Relaxed structures from a DFT study of these cases:
- pseudomorphic Ti on Mg(0001)
- Ti (P63/mmc)

They can include metastable forms and reference structures, such as a clean host or a free molecule. Learned potentials proposed many of the starting structures, and made any amorphous part.

Whole layers (Mg8Ti, net moment 2.5 μB), relaxed in r2SCAN+rVV10 with the first 2 atoms held:
9
Lattice="3.1768 0 0 1.5884 2.7512 0 0 0 40" pbc="T T F"
Mg 0 0 2
Mg 3.177 1.834 4.57
Mg 0 0 7.132
Mg 3.177 1.834 9.69
Mg 0 0 12.249
Mg 3.177 1.834 14.806
Mg 0 0 17.373
Mg 3.177 1.834 19.987
Ti 0 0 22.369

Whole layers (Mg8Ti, net moment 2.5 μB), relaxed in r2SCAN+rVV10 with the first 2 atoms held:
9
Lattice="3.1768 0 0 1.5884 2.7512 0 0 0 40" pbc="T T F"
Mg 0 0 2
Mg 3.177 1.834 4.57
Mg 1.588 2.751 7.132
Mg 3.177 1.833 9.69
Mg 1.588 2.75 12.248
Mg 3.177 1.832 14.805
Mg 1.588 2.749 17.372
Mg 3.177 1.831 20.001
Ti 1.588 0.914 22.386

Whole layers (Mg8Ti, net moment 1.5 μB), relaxed in PBEsol with the first 2 atoms held:
9
Lattice="3.1762 0 0 1.5881 2.7507 0 0 0 39.9924" pbc="T T F"
Mg 0 0 2
Mg 3.176 1.834 4.569
Mg 0 0 7.133
Mg 3.176 1.834 9.692
Mg 0 0 12.253
Mg 3.176 1.834 14.807
Mg 0 0 17.377
Mg 3.176 1.834 19.989
Ti 0 0 22.339

Whole layers (Mg8Ti, net moment 1.6 μB), relaxed in rev-vdW-DF2 with the first 2 atoms held:
9
Lattice="3.1893 0 0 1.5946 2.762 0 0 0 40.1572" pbc="T T F"
Mg 0 0 2.008
Mg 3.189 1.841 4.588
Mg 0 0 7.163
Mg 3.189 1.841 9.731
Mg 0 0 12.301
Mg 3.189 1.841 14.864
Mg 0 0 17.444
Mg 3.189 1.841 20.064
Ti 0 0 22.426

Whole layers (Mg8Ti, net moment 1.9 μB), relaxed in RPBE with the first 2 atoms held:
9
Lattice="3.2301 0 0 1.6151 2.7973 0 0 0 40.6712" pbc="T T F"
Mg 0 0 2.034
Mg 3.23 1.865 4.647
Mg 0 0 7.257
Mg 3.23 1.865 9.861
Mg 0 0 12.465
Mg 3.23 1.865 15.064
Mg 0 0 17.678
Mg 3.23 1.865 20.336
Ti 0 0 22.738

Whole layers (Mg8Ti2, net moment 0.8 μB), relaxed in PBEsol with the first 2 atoms held:
10
Lattice="3.1762 0 0 1.5881 2.7507 0 0 0 39.9924" pbc="T T F"
Mg 0 0 2
Mg 3.176 1.834 4.569
Mg 1.588 2.748 7.134
Mg 3.176 1.829 9.693
Mg 1.588 2.744 12.254
Mg 3.176 1.825 14.806
Mg 1.588 2.741 17.363
Mg 3.176 1.822 19.944
Ti 1.588 2.738 22.4
Ti 1.588 0.904 24.406

Whole layers (Mg8Ti2, net moment 0.7 μB), relaxed in rev-vdW-DF2 with the first 2 atoms held:
10
Lattice="3.1893 0 0 1.5946 2.762 0 0 0 40.1572" pbc="T T F"
Mg 0 0 2.008
Mg 3.189 1.841 4.588
Mg 0 0 7.167
Mg 3.189 1.841 9.736
Mg 1.595 2.762 12.309
Mg 3.189 1.841 14.872
Mg 1.595 2.762 17.44
Mg 3.189 1.841 20.03
Ti 1.595 2.761 22.495
Ti 1.595 0.92 24.511

Whole layers (Mg8Ti2, net moment 0.9 μB), relaxed in RPBE with the first 2 atoms held:
10
Lattice="3.2301 0 0 1.6151 2.7973 0 0 0 40.6712" pbc="T T F"
Mg 0 0 2.034
Mg 3.23 1.865 4.647
Mg 0 0 7.257
Mg 3.23 1.865 9.858
Mg 3.23 0.001 12.462
Mg 3.23 1.865 15.056
Mg 0 0 17.653
Mg 3.23 1.865 20.273
Ti 1.615 2.797 22.791
Ti 1.615 0.932 24.861

Whole layers (Mg8Ti2, net moment 1 μB), relaxed in r2SCAN+rVV10 with the first 2 atoms held:
10
Lattice="3.1768 0 0 1.5884 2.7512 0 0 0 40" pbc="T T F"
Mg 0 0 2
Mg 3.177 1.834 4.57
Mg 3.177 0.001 7.13
Mg 3.177 1.836 9.682
Mg 3.177 0.003 12.237
Mg 3.177 1.837 14.786
Mg 3.177 0.003 17.337
Mg 3.177 1.836 19.911
Ti 3.177 0.001 22.405
Ti 1.588 0.919 24.493

Whole layers (Mg8Ti2, net moment 1 μB), relaxed in r2SCAN+rVV10 with the first 2 atoms held:
10
Lattice="3.1768 0 0 1.5884 2.7512 0 0 0 40" pbc="T T F"
Mg 0 0 2
Mg 3.177 1.834 4.57
Mg 0 0 7.13
Mg 3.177 1.834 9.682
Mg 0 0 12.238
Mg 3.177 1.834 14.786
Mg 0 0 17.341
Mg 3.177 1.834 19.919
Ti 0 0 22.397
Ti 3.177 1.834 24.484

Whole layers (Mg8Ti2, net moment 1 μB), relaxed in r2SCAN+rVV10 with the first 2 atoms held:
10
Lattice="3.1768 0 0 1.5884 2.7512 0 0 0 40" pbc="T T F"
Mg 0 0 2
Mg 3.177 1.834 4.57
Mg 1.588 2.75 7.128
Mg 3.177 1.833 9.681
Mg 1.588 2.749 12.234
Mg 3.177 1.831 14.785
Mg 1.588 2.748 17.342
Mg 3.177 1.83 19.934
Ti 1.588 0.912 22.421
Ti 3.177 1.829 24.507

Whole layers (Mg8Ti2, net moment 1 μB), relaxed in r2SCAN+rVV10 with the first 2 atoms held:
10
Lattice="3.1768 0 0 1.5884 2.7512 0 0 0 40" pbc="T T F"
Mg 0 0 2
Mg 3.177 1.834 4.57
Mg 3.177 0.001 7.13
Mg 3.177 1.837 9.685
Mg 3.177 0.004 12.239
Mg 3.177 1.84 14.791
Mg 3.177 0.008 17.346
Mg 3.177 1.843 19.932
Ti 1.588 0.928 22.435
Ti 3.177 0.011 24.521

Whole layers (Mg8Ti3, net moment 0.6 μB), relaxed in PBEsol with the first 2 atoms held:
11
Lattice="3.1762 0 0 1.5881 2.7507 0 0 0 39.9924" pbc="T T F"
Mg 0 0 2
Mg 3.176 1.834 4.569
Mg 3.176 0.001 7.135
Mg 3.176 1.836 9.692
Mg 3.176 0.004 12.252
Mg 3.176 1.837 14.803
Mg 3.176 0.004 17.36
Mg 3.176 1.837 19.942
Ti 3.176 0.002 22.379
Ti 1.588 0.919 24.509
Ti 3.176 0.003 26.546

Whole layers (Mg8Ti3, net moment 0.4 μB), relaxed in rev-vdW-DF2 with the first 2 atoms held:
11
Lattice="3.1893 0 0 1.5946 2.762 0 0 0 40.1572" pbc="T T F"
Mg 0 0 2.008
Mg 3.189 1.841 4.588
Mg 0 0 7.165
Mg 3.189 1.841 9.733
Mg 1.595 2.762 12.303
Mg 3.189 1.841 14.863
Mg 0 0 17.429
Mg 3.189 1.841 20.018
Ti 0 0 22.465
Ti 1.595 0.921 24.611
Ti 0 0 26.655

Whole layers (Mg8Ti3, net moment 1 μB), relaxed in RPBE with the first 2 atoms held:
11
Lattice="3.2301 0 0 1.6151 2.7973 0 0 0 40.6712" pbc="T T F"
Mg 0 0 2.034
Mg 3.23 1.865 4.647
Mg 3.23 0.002 7.256
Mg 3.23 1.868 9.855
Mg 3.23 0.004 12.457
Mg 3.23 1.871 15.048
Mg 3.23 0.006 17.646
Mg 3.23 1.872 20.268
Ti 3.23 0.008 22.761
Ti 1.615 0.941 24.949
Ti 3.23 0.008 27.062

Whole layers (Mg8Ti3, net moment 2.5 μB), relaxed in r2SCAN+rVV10 with the first 2 atoms held:
11
Lattice="3.1768 0 0 1.5884 2.7512 0 0 0 40" pbc="T T F"
Mg 0 0 2
Mg 3.177 1.834 4.57
Mg 3.177 0.002 7.129
Mg 3.177 1.838 9.682
Mg 3.177 0.005 12.235
Mg 3.177 1.841 14.783
Mg 3.177 0.007 17.335
Mg 3.177 1.842 19.918
Ti 3.177 0.008 22.38
Ti 1.588 0.924 24.654
Ti 3.177 1.841 26.834

Whole layers (Mg8Ti3, net moment 1.4 μB), relaxed in r2SCAN+rVV10 with the first 2 atoms held:
11
Lattice="3.1768 0 0 1.5884 2.7512 0 0 0 40" pbc="T T F"
Mg 0 0 2
Mg 3.177 1.834 4.57
Mg 1.588 2.751 7.13
Mg 3.177 1.833 9.682
Mg 1.588 2.75 12.237
Mg 3.177 1.833 14.784
Mg 1.588 2.749 17.336
Mg 3.177 1.832 19.913
Ti 1.588 2.749 22.373
Ti 1.588 0.915 24.535
Ti 1.588 2.748 26.642

Whole layers (Mg8Ti3, net moment 1.6 μB), relaxed in r2SCAN+rVV10 with the first 2 atoms held:
11
Lattice="3.1768 0 0 1.5884 2.7512 0 0 0 40" pbc="T T F"
Mg 0 0 2
Mg 3.177 1.834 4.57
Mg 0 0 7.128
Mg 3.177 1.834 9.68
Mg 0 0 12.233
Mg 3.177 1.834 14.781
Mg 1.588 2.751 17.336
Mg 3.177 1.833 19.921
Ti 1.588 2.75 22.355
Ti 3.177 1.833 24.582
Ti 1.588 0.916 26.736

Whole layers (Mg8Ti3, net moment 1.7 μB), relaxed in r2SCAN+rVV10 with the first 2 atoms held:
11
Lattice="3.1768 0 0 1.5884 2.7512 0 0 0 40" pbc="T T F"
Mg 0 0 2
Mg 3.177 1.834 4.57
Mg 3.177 0.002 7.128
Mg 3.177 1.837 9.681
Mg 3.177 0.004 12.232
Mg 3.177 1.839 14.783
Mg 3.177 0.006 17.342
Mg 3.177 1.843 19.94
Ti 1.588 0.927 22.382
Ti 3.177 1.844 24.616
Ti 3.177 0.01 26.773

Whole layers (Mg8Ti3, net moment 1.3 μB), relaxed in r2SCAN+rVV10 with the first 2 atoms held:
11
Lattice="3.1768 0 0 1.5884 2.7512 0 0 0 40" pbc="T T F"
Mg 0 0 2
Mg 3.177 1.834 4.57
Mg 0 0 7.129
Mg 3.177 1.835 9.682
Mg 3.177 0.001 12.236
Mg 3.177 1.835 14.788
Mg 3.177 0.002 17.347
Mg 3.177 1.836 19.944
Ti 1.588 0.919 22.39
Ti 3.177 1.836 24.548
Ti 1.588 0.919 26.657

Whole layers (Mg8Ti3, net moment 1.4 μB), relaxed in r2SCAN+rVV10 with the first 2 atoms held:
11
Lattice="3.1768 0 0 1.5884 2.7512 0 0 0 40" pbc="T T F"
Mg 0 0 2
Mg 3.177 1.834 4.57
Mg 3.177 0.001 7.128
Mg 3.177 1.837 9.681
Mg 3.177 0.004 12.233
Mg 3.177 1.839 14.784
Mg 3.177 0.007 17.338
Mg 3.177 1.842 19.928
Ti 1.588 0.927 22.4
Ti 3.177 0.01 24.558
Ti 1.588 0.927 26.668

Whole layers (Mg8Ti3, net moment 2.6 μB), relaxed in r2SCAN+rVV10 with the first 2 atoms held:
11
Lattice="3.1768 0 0 1.5884 2.7512 0 0 0 40" pbc="T T F"
Mg 0 0 2
Mg 3.177 1.834 4.57
Mg 1.588 2.751 7.127
Mg 3.177 1.834 9.679
Mg 1.588 2.751 12.23
Mg 3.177 1.833 14.779
Mg 1.588 2.75 17.333
Mg 3.177 1.833 19.924
Ti 1.588 0.916 22.394
Ti 1.588 2.751 24.673
Ti 3.177 1.833 26.856

Whole layers (Mg8Ti3, net moment 2.8 μB), relaxed in r2SCAN+rVV10 with the first 2 atoms held:
11
Lattice="3.1768 0 0 1.5884 2.7512 0 0 0 40" pbc="T T F"
Mg 0 0 2
Mg 3.177 1.834 4.57
Mg 3.176 0 7.129
Mg 3.175 1.834 9.681
Mg 4.762 2.75 12.237
Mg 3.172 1.833 14.785
Mg 4.758 2.748 17.341
Mg 3.167 1.83 19.921
Ti 4.758 2.749 22.366
Ti 3.116 1.801 24.502
Ti 0.625 0.362 26.635

Whole layers (Mg8Ti3, net moment 0.5 μB), relaxed in PBEsol with the first 2 atoms held:
11
Lattice="3.1762 0 0 1.5881 2.7507 0 0 0 39.9924" pbc="T T F"
Mg 0 0 2
Mg 3.176 1.834 4.569
Mg 4.762 2.749 7.134
Mg 3.172 1.831 9.691
Mg 4.759 2.747 12.253
Mg 3.171 1.831 14.804
Mg 4.76 2.748 17.364
Mg 3.175 1.835 19.95
Ti 3.174 0.002 22.361
Ti 3.173 1.835 24.491
Ti 3.175 0.002 26.528

Whole layers (Mg8Ti3, net moment 0.3 μB), relaxed in rev-vdW-DF2 with the first 2 atoms held:
11
Lattice="3.1893 0 0 1.5946 2.762 0 0 0 40.1572" pbc="T T F"
Mg 0 0 2.008
Mg 3.189 1.841 4.588
Mg 0.001 0.001 7.165
Mg 3.192 1.843 9.733
Mg 0.003 0.002 12.305
Mg 3.192 1.843 14.866
Mg 0.002 0.001 17.436
Mg 3.189 1.841 20.03
Ti 4.782 2.761 22.451
Ti 3.187 1.84 24.599
Ti 4.782 2.761 26.642

Whole layers (Mg8Ti3, net moment 1 μB), relaxed in RPBE with the first 2 atoms held:
11
Lattice="3.2301 0 0 1.6151 2.7973 0 0 0 40.6712" pbc="T T F"
Mg 0 0 2.034
Mg 3.23 1.865 4.647
Mg 4.844 2.797 7.256
Mg 3.228 1.863 9.857
Mg 4.842 2.795 12.46
Mg 3.226 1.862 15.053
Mg 4.841 2.794 17.654
Mg 3.225 1.861 20.28
Ti 4.84 2.794 22.747
Ti 3.225 1.861 24.936
Ti 4.84 2.794 27.048

Whole layers (Mg8Ti3, net moment 1.3 μB), relaxed in r2SCAN+rVV10 with the first 2 atoms held:
11
Lattice="3.1768 0 0 1.5884 2.7512 0 0 0 40" pbc="T T F"
Mg 0 0 2
Mg 3.177 1.834 4.57
Mg 1.588 2.751 7.129
Mg 3.176 1.834 9.68
Mg 4.764 2.75 12.235
Mg 3.176 1.833 14.783
Mg 4.764 2.75 17.338
Mg 3.175 1.833 19.918
Ti 4.764 2.75 22.353
Ti 3.175 1.833 24.515
Ti 4.764 2.75 26.623

Whole layers (Mg8Ti, net moment 1.5 μB), relaxed in r2SCAN+rVV10 with the first 2 atoms held:
9
Lattice="3.1768 0 0 1.5884 2.7512 0 0 0 40" pbc="T T F"
Mg 0 0 2
Mg 3.177 1.834 4.57
Mg 0 0 7.129
Mg 3.177 1.834 9.687
Mg 0 0 12.241
Mg 3.177 1.834 14.799
Mg 0 0 17.385
Ti 3.177 1.834 19.826
Mg 0 0 22.214

Whole layers (Mg8Ti, net moment 1.7 μB), relaxed in r2SCAN+rVV10 with the first 2 atoms held:
9
Lattice="3.1768 0 0 1.5884 2.7512 0 0 0 40" pbc="T T F"
Mg 0 0 2
Mg 3.177 1.834 4.57
Mg 1.588 2.75 7.128
Mg 3.177 1.832 9.685
Mg 1.588 2.748 12.238
Mg 3.177 1.83 14.795
Mg 1.588 2.746 17.378
Ti 3.177 1.829 19.83
Mg 1.588 0.911 22.244

Whole layers (Mg8Ti, net moment 1 μB), relaxed in PBEsol with the first 2 atoms held:
9
Lattice="3.1762 0 0 1.5881 2.7507 0 0 0 39.9924" pbc="T T F"
Mg 0 0 2
Mg 3.176 1.834 4.569
Mg 0 0 7.132
Mg 3.176 1.834 9.692
Mg 0 0 12.249
Mg 3.176 1.834 14.808
Mg 0 0 17.393
Ti 3.176 1.834 19.793
Mg 0 0 22.118

Whole layers (Mg8Ti, net moment 1.1 μB), relaxed in rev-vdW-DF2 with the first 2 atoms held:
9
Lattice="3.1893 0 0 1.5946 2.762 0 0 0 40.1572" pbc="T T F"
Mg 0 0 2.008
Mg 3.189 1.841 4.588
Mg 0 0 7.164
Mg 3.189 1.841 9.735
Mg 0 0 12.304
Mg 3.189 1.841 14.872
Mg 0 0 17.465
Ti 3.189 1.841 19.874
Mg 0 0 22.219

Whole layers (Mg8Ti, net moment 1.3 μB), relaxed in RPBE with the first 2 atoms held:
9
Lattice="3.2301 0 0 1.6151 2.7973 0 0 0 40.6712" pbc="T T F"
Mg 0 0 2.034
Mg 3.23 1.865 4.647
Mg 0 0 7.256
Mg 3.23 1.865 9.859
Mg 0 0 12.46
Mg 3.23 1.865 15.061
Mg 0 0 17.692
Ti 3.23 1.865 20.149
Mg 0 0 22.547
